Relaxed structures from a DFT study of As on Zr's site in ZrO2 (P21/c)

They can include metastable forms, forms that only their symmetry keeps from distorting, and reference structures, such as a clean host or a free molecule. Many lattices were held, and may come from another functional. Learned potentials proposed many of the starting structures, and made any amorphous part.

A supercell with the defect (1 As, 96 O and 47 Zr atoms, net moment 1 μB), relaxed in HSE06:
144
Lattice="-4.2917 -10.4497 -5.2508 4.2917 -10.4497 5.2508 -11.1685 5.2249 5.2802" pbc="T T T"
Zr -3.404 -10.239 -3.751
O -4.967 -9.114 -2.708
O -4.484 -6.574 -2.501
O -4.514 -11.783 -2.442
O -2.619 -14.781 -1.822
O -7.777 -9.554 -1.826
O -2.616 -9.541 -1.845
O -2.608 -4.303 -1.847
Zr -6.066 -10.667 -1.498
Zr -6.063 -5.465 -1.529
Zr -3.816 -13.285 -1.086
Zr -8.968 -8.062 -1.084
Zr -3.816 -8.067 -1.095
O -2.096 -17.42 -0.806
O -7.266 -12.16 -0.767
O -2.109 -12.164 -0.787
O -12.419 -6.938 -0.763
O -7.257 -6.944 -0.779
O -2.114 -6.923 -0.782
O -5.377 -14.419 -0.111
O -0.223 -14.386 -0.126
O -10.525 -9.182 -0.103
O -5.378 -9.182 -0.097
O -0.253 -9.166 -0.138
O -10.521 -3.958 -0.11
O -0.232 -3.973 -0.122
O -5.369 -3.949 -0.136
O -0.188 -19.582 -0.034
O -10.078 -6.497 0.14
O -4.928 -6.487 0.132
O -4.934 -11.725 0.159
O -3.024 -3.477 0.736
O -3.05 -13.955 0.809
O -8.193 -8.742 0.806
O -3.044 -8.733 0.8
O -13.305 -3.556 0.799
O -8.19 -3.514 0.802
Zr -1.307 -18.106 1.098
Zr -6.499 -12.848 1.121
Zr -1.348 -12.844 1.097
Zr -11.646 -7.617 1.122
Zr -6.488 -7.614 1.119
Zr -1.35 -7.591 1.099
Zr -11.656 -2.397 1.112
Zr -6.491 -2.386 1.113
Zr -1.281 -2.37 1.13
Zr -4.235 -15.465 1.543
Zr 0.91 -15.454 1.518
Zr -9.401 -10.23 1.549
Zr -4.249 -10.229 1.542
Zr 0.813 -10.199 1.454
Zr -9.397 -5.004 1.541
Zr -4.229 -4.975 1.511
Zr 0.92 -5.004 1.524
Zr -4.237 0.215 1.536
O -2.528 -16.572 1.835
O -2.526 -11.335 1.838
O -2.533 -6.102 1.834
O -2.527 -0.899 1.833
O -7.693 -11.357 1.863
O -12.826 -6.129 1.869
O -7.692 -6.132 1.858
O -7.688 -0.9 1.851
O -5.808 -14.336 2.516
O -0.655 -14.331 2.506
O -10.963 -9.104 2.529
O -5.803 -9.101 2.528
O -0.625 -9.092 2.507
O -10.953 -3.883 2.524
O -5.8 -3.879 2.494
O -0.645 -3.868 2.508
O -5.813 1.344 2.514
O -0.204 -11.792 2.738
O -5.36 -17.017 2.758
O -10.511 -11.765 2.78
O -5.358 -11.792 2.773
O -10.496 -6.567 2.772
O -5.349 -6.558 2.764
O -0.213 -6.56 2.763
O -10.513 -1.343 2.776
O -5.359 -1.338 2.76
O -8.625 -14.776 3.426
O -3.475 -14.78 3.427
O 1.664 -9.657 3.415
O -8.621 -9.531 3.434
O -3.465 -9.542 3.427
O -8.622 -4.318 3.43
O -3.461 -4.297 3.392
O -8.635 0.908 3.436
Zr -6.932 -15.899 3.744
Zr -1.771 -10.674 3.741
Zr -12.092 -5.446 3.724
Zr -6.919 -5.443 3.741
Zr -1.773 -5.438 3.734
Zr -6.935 -0.209 3.746
Zr -12.07 -10.671 3.757
Zr -6.937 -10.69 3.752
Zr -12.075 -0.223 3.754
Zr 0.455 -13.296 4.131
Zr -9.87 -13.328 4.179
Zr -4.677 -13.289 4.164
Zr -9.827 -8.054 4.166
Zr -4.669 -8.054 4.16
Zr 0.476 -8.031 4.187
Zr -9.824 -2.829 4.165
Zr -4.677 -2.831 4.16
Zr -9.863 2.424 4.208
O 2.272 -12.109 4.382
O -8.137 -12.161 4.486
O -2.961 -12.16 4.47
O -8.132 -6.91 4.516
O -2.967 -6.925 4.472
O -8.127 -1.712 4.474
O -1.089 -9.186 5.132
O -6.241 -3.959 5.12
O -6.25 -9.173 5.155
O -10.948 -11.695 5.402
O -5.788 -11.718 5.394
O -0.62 -11.725 5.373
O -10.949 -6.479 5.389
O -5.784 -6.505 5.408
O -0.622 -6.516 5.378
O -10.94 -1.276 5.407
O -5.79 -1.271 5.394
O -10.831 3.823 5.563
O -3.908 -8.744 6.047
O 1.236 -8.731 6.045
O -3.904 -3.534 6.039
O -9.058 -8.729 6.065
O -9.078 -3.529 6.07
O -9.031 1.672 6.062
Zr -7.318 -7.669 6.35
Zr -2.212 -7.617 6.373
Zr -7.35 -2.383 6.378
Zr -5.099 -10.234 6.81
Zr -5.132 -4.986 6.812
O -8.557 -11.351 7.114
O -8.604 -6.128 7.137
O -3.423 -6.148 7.117
O -8.56 -0.912 7.122
O -6.632 -3.813 7.725
O -6.67 -9.116 7.777
O -6.336 -6.566 8.037
As -8.096 -5.572 8.761
